Relaxed point defects in S2Sr3As2Zn2 (R-3m)

Each is one defect in a periodic cell, named by the atoms that it adds and removes. Nearby atoms may have rearranged, and its site needn't be the most stable one. Unless it was free, the lattice is the bulk crystal's, which may come from another functional.

One S vacancy (As28S27Sr42Zn28), relaxed in r2SCAN+rVV10:
125
Lattice="-2.1087 -10.9573 0 -10.5436 -3.6524 0 -2.1087 -1.2175 -28.4224" pbc="T T T"
Sr -10.548 -13.393 -26.679
Sr -12.651 -9.736 -26.679
Sr -8.432 -9.743 -26.679
Sr -4.217 -9.738 -26.676
Sr -10.542 -6.088 -26.676
Sr -6.326 -6.087 -26.679
Sr -4.219 -2.436 -26.676
As -12.653 -14.61 -24.717
As -10.544 -10.957 -24.716
As -6.325 -10.957 -24.717
As -12.653 -7.304 -24.717
As -8.438 -7.303 -24.721
As -4.217 -7.309 -24.721
As -6.323 -3.651 -24.721
Zn -12.652 -12.175 -23.996
Zn -8.434 -12.174 -23.996
Zn -10.544 -8.522 -23.996
Zn -6.329 -8.522 -23.997
Zn -8.433 -4.868 -23.997
Zn -4.217 -4.872 -23.997
Zn -2.109 -1.218 -24
Zn -12.652 -14.61 -22.138
Zn -10.544 -10.957 -22.137
Zn -6.327 -10.957 -22.138
Zn -12.652 -7.305 -22.138
Zn -8.436 -7.304 -22.139
Zn -4.218 -7.306 -22.139
Zn -6.325 -3.652 -22.139
As -12.653 -12.174 -21.418
As -8.435 -12.175 -21.418
As -10.543 -8.522 -21.418
As -6.327 -8.522 -21.42
As -8.434 -4.87 -21.42
As -4.218 -4.871 -21.42
As -2.109 -1.217 -21.42
Sr -10.544 -13.392 -19.455
Sr -12.653 -9.74 -19.455
Sr -8.435 -9.74 -19.455
Sr -4.218 -9.74 -19.456
Sr -10.544 -6.087 -19.456
Sr -6.326 -6.087 -19.456
Sr -4.217 -2.435 -19.456
S -12.652 -14.61 -17.71
S -10.544 -10.957 -17.71
S -6.326 -10.957 -17.71
S -8.435 -7.305 -17.71
S -4.218 -7.305 -17.71
S -6.326 -3.652 -17.71
S -2.109 -3.652 -17.71
Sr -12.652 -12.175 -15.961
Sr -8.435 -12.175 -15.96
Sr -10.544 -8.522 -15.96
Sr -6.326 -8.522 -15.96
Sr -8.435 -4.87 -15.96
Sr -4.217 -4.87 -15.96
Sr -2.109 -1.217 -15.96
S -10.544 -13.392 -14.211
S -8.435 -9.74 -14.211
S -4.217 -9.74 -14.211
S -10.544 -6.087 -14.211
S -6.326 -6.087 -14.211
S -2.109 -6.087 -14.211
S -4.217 -2.435 -14.211
Sr -12.652 -14.61 -12.462
Sr -10.544 -10.957 -12.462
Sr -6.326 -10.957 -12.462
Sr -8.435 -7.305 -12.462
Sr -4.217 -7.305 -12.462
Sr -6.326 -3.652 -12.462
Sr -2.109 -3.652 -12.462
S -12.652 -12.175 -10.713
S -8.435 -12.175 -10.713
S -10.544 -8.522 -10.713
S -6.326 -8.522 -10.713
S -8.435 -4.87 -10.713
S -4.217 -4.87 -10.712
S -2.109 -1.217 -10.713
Sr -10.544 -13.392 -8.967
Sr -8.435 -9.74 -8.967
Sr -4.217 -9.74 -8.967
Sr -10.543 -6.087 -8.967
Sr -6.326 -6.087 -8.967
Sr -2.109 -6.087 -8.967
Sr -4.217 -2.435 -8.967
As -12.652 -14.61 -7.003
As -10.543 -10.956 -7.003
As -6.327 -10.957 -7.003
As -8.434 -7.305 -7.003
As -4.218 -7.305 -7.004
As -6.326 -3.652 -7.004
As -2.108 -3.653 -7.004
Zn -8.436 -12.175 -6.283
Zn -10.544 -8.521 -6.283
Zn -6.325 -8.523 -6.283
Zn -2.109 -8.522 -6.285
Zn -8.435 -4.87 -6.285
Zn -4.217 -4.87 -6.285
Zn -2.109 -1.218 -6.285
Zn -12.652 -14.61 -4.422
Zn -10.544 -10.955 -4.425
Zn -6.328 -10.959 -4.425
Zn -8.433 -7.306 -4.425
Zn -4.217 -7.305 -4.427
Zn -6.327 -3.653 -4.427
Zn -2.109 -3.652 -4.427
As -8.438 -12.177 -3.701
As -10.544 -8.518 -3.701
As -6.323 -8.524 -3.701
As -2.108 -8.523 -3.706
As -8.436 -4.87 -3.706
As -4.217 -4.87 -3.707
As -2.108 -1.217 -3.706
Sr -10.542 -13.391 -1.746
Sr -8.435 -9.74 -1.743
Sr -4.219 -9.739 -1.746
Sr -10.544 -6.089 -1.746
Sr -6.329 -6.084 -1.743
Sr -2.11 -6.091 -1.743
Sr -4.213 -2.434 -1.743
S -10.545 -10.957 0
S -6.326 -10.958 0
S -8.434 -7.304 0
S -4.218 -7.305 0
S -6.326 -3.651 0
S -2.108 -3.653 0
